Relaxed structures: K2PbPCl

Films of K2PbPCl with (100) faces were cut to different thicknesses. Each has the bulk's composition, and bare surfaces. Indices refer to the conventional cell of the ordered crystal (Cmmm). The in-plane lattice was held at the bulk's, and all atoms relaxed.

K2PbPCl (Cmmm), relaxed in PBE (GPAW):
{"group": "Cmmm", "cell": {"a": 6.525, "b": 10.161, "c": 5.203}, "sites": [["Cl", "2a", 0, 0, 0], ["K", "4j", 0, 0.1685, 0.5], ["P", "2c", 0, 0.5, 0.5], ["Pb", "2b", 0, 0.5, 0]]}

K2PbPCl (Cmmm), relaxed in LDA (SIESTA):
{"group": "Cmmm", "cell": {"a": 6.121, "b": 9.708, "c": 5.156}, "sites": [["Cl", "2a", 0, 0, 0], ["K", "4j", 0, 0.1658, 0.5], ["P", "2c", 0, 0.5, 0.5], ["Pb", "2b", 0, 0.5, 0]]}

The (100) surface of K2PbPCl (Cmmm), 6.5 Å film, relaxed in r2SCAN (VASP):
10
Lattice="5.182 0 0 0 10.0782 0 0 0 16.2684" pbc="T T F"
Cl 0 5.039 5.564
K 2.591 3.153 6.184
K 2.591 6.925 6.184
P 2.591 0 7.217
Pb 0 0 7.539
Pb 0 5.039 8.73
P 2.591 5.039 9.052
K 2.591 1.886 10.084
K 2.591 8.193 10.084
Cl 0 0 10.704

The (100) surface of K2PbPCl (Cmmm), 6.5 Å film, relaxed in PBE (GPAW):
10
Lattice="5.2027 0 0 0 10.1615 0 0 0 16.2684" pbc="T T F"
Cl 0 5.081 5.502
K 2.601 3.173 6.164
K 2.601 6.988 6.164
P 2.601 0 7.197
Pb 0 0 7.555
Pb 0 5.081 8.713
P 2.601 5.081 9.072
K 2.601 1.907 10.104
K 2.601 8.254 10.104
Cl 0 0 10.766

The (100) surface of K2PbPCl (Cmmm), 6.5 Å film, relaxed in LDA (SIESTA):
10
Lattice="5.1561 0 0 0 9.7091 0 0 0 16.2684" pbc="T T F"
Cl 0 4.855 5.671
K 2.578 3.056 6.263
K 2.578 6.653 6.263
P 2.578 0 7.21
Pb 0 0 7.582
Pb 0 4.855 8.686
P 2.578 4.855 9.059
K 2.578 1.798 10.005
K 2.578 7.911 10.005
Cl 0 0 10.597

The (100) surface of K2PbPCl (Cmmm), 9.8 Å film, relaxed in r2SCAN (VASP):
15
Lattice="5.182 0 0 0 10.0782 0 0 0 19.5367" pbc="T T F"
Cl 0 5.039 6.162
K 2.591 3.238 6.358
K 2.591 6.84 6.358
P 2.591 0 6.678
Pb 0 0 6.77
Cl 0 0 9.768
K 2.591 1.716 9.768
Pb 0 5.039 9.768
P 2.591 5.039 9.768
K 2.591 8.362 9.768
Pb 0 0 12.767
P 2.591 0 12.859
K 2.591 3.238 13.179
K 2.591 6.84 13.179
Cl 0 5.039 13.375

The (100) surface of K2PbPCl (Cmmm), 9.8 Å film, relaxed in PBE (GPAW):
15
Lattice="5.2027 0 0 0 10.1615 0 0 0 19.5367" pbc="T T F"
Cl 0 5.081 5.846
K 2.601 3.235 6.153
K 2.601 6.927 6.153
P 2.601 0 6.62
Pb 0 0 6.732
Cl 0 0 9.768
K 2.601 1.758 9.768
Pb 0 5.081 9.768
P 2.601 5.081 9.768
K 2.601 8.404 9.768
Pb 0 0 12.805
P 2.601 0 12.917
K 2.601 3.235 13.383
K 2.601 6.927 13.383
Cl 0 5.081 13.691

The (100) surface of K2PbPCl (Cmmm), 9.8 Å film, relaxed in LDA (SIESTA):
15
Lattice="5.1561 0 0 0 9.7091 0 0 0 19.5367" pbc="T T F"
Cl 0 4.855 6.548
K 2.578 3.153 6.631
K 2.578 6.556 6.631
Pb 0 0 6.846
P 2.578 0 6.763
Cl 0 0 9.768
K 2.578 1.623 9.768
Pb 0 4.855 9.768
P 2.578 4.855 9.768
K 2.578 8.087 9.768
Pb 0 0 12.69
P 2.578 0 12.774
K 2.578 3.153 12.906
K 2.578 6.556 12.906
Cl 0 4.855 12.989

The (100) surface of K2PbPCl (Cmmm), 13.1 Å film, relaxed in r2SCAN (VASP):
20
Lattice="5.182 0 0 0 10.0782 0 0 0 22.8051" pbc="T T F"
Cl 0 5.039 5.432
K 2.591 3.178 5.846
K 2.591 6.901 5.846
P 2.591 0 6.754
Pb 0 0 7.303
Pb 0 5.039 8.825
P 2.591 5.039 8.762
K 2.591 1.768 9.684
K 2.591 8.311 9.684
Cl 0 0 10.822
Cl 0 5.039 11.983
K 2.591 3.271 13.121
K 2.591 6.807 13.121
Pb 0 0 13.98
P 2.591 0 14.044
Pb 0 5.039 15.502
P 2.591 5.039 16.051
K 2.591 1.862 16.959
K 2.591 8.217 16.959
Cl 0 0 17.373

The (100) surface of K2PbPCl (Cmmm), 13.1 Å film, relaxed in PBE (GPAW):
20
Lattice="5.2027 0 0 0 10.1615 0 0 0 22.8051" pbc="T T F"
Cl 0 5.081 5.233
K 2.601 3.212 5.733
K 2.601 6.95 5.733
P 2.601 0 6.686
Pb 0 0 7.241
P 2.601 5.081 8.696
Pb 0 5.081 8.883
K 2.601 1.81 9.598
K 2.601 8.352 9.598
Cl 0 0 10.776
Cl 0 5.081 12.029
K 2.601 3.271 13.207
K 2.601 6.891 13.207
Pb 0 0 13.922
P 2.601 0 14.109
Pb 0 5.081 15.564
P 2.601 5.081 16.119
K 2.601 1.869 17.072
K 2.601 8.292 17.072
Cl 0 0 17.572
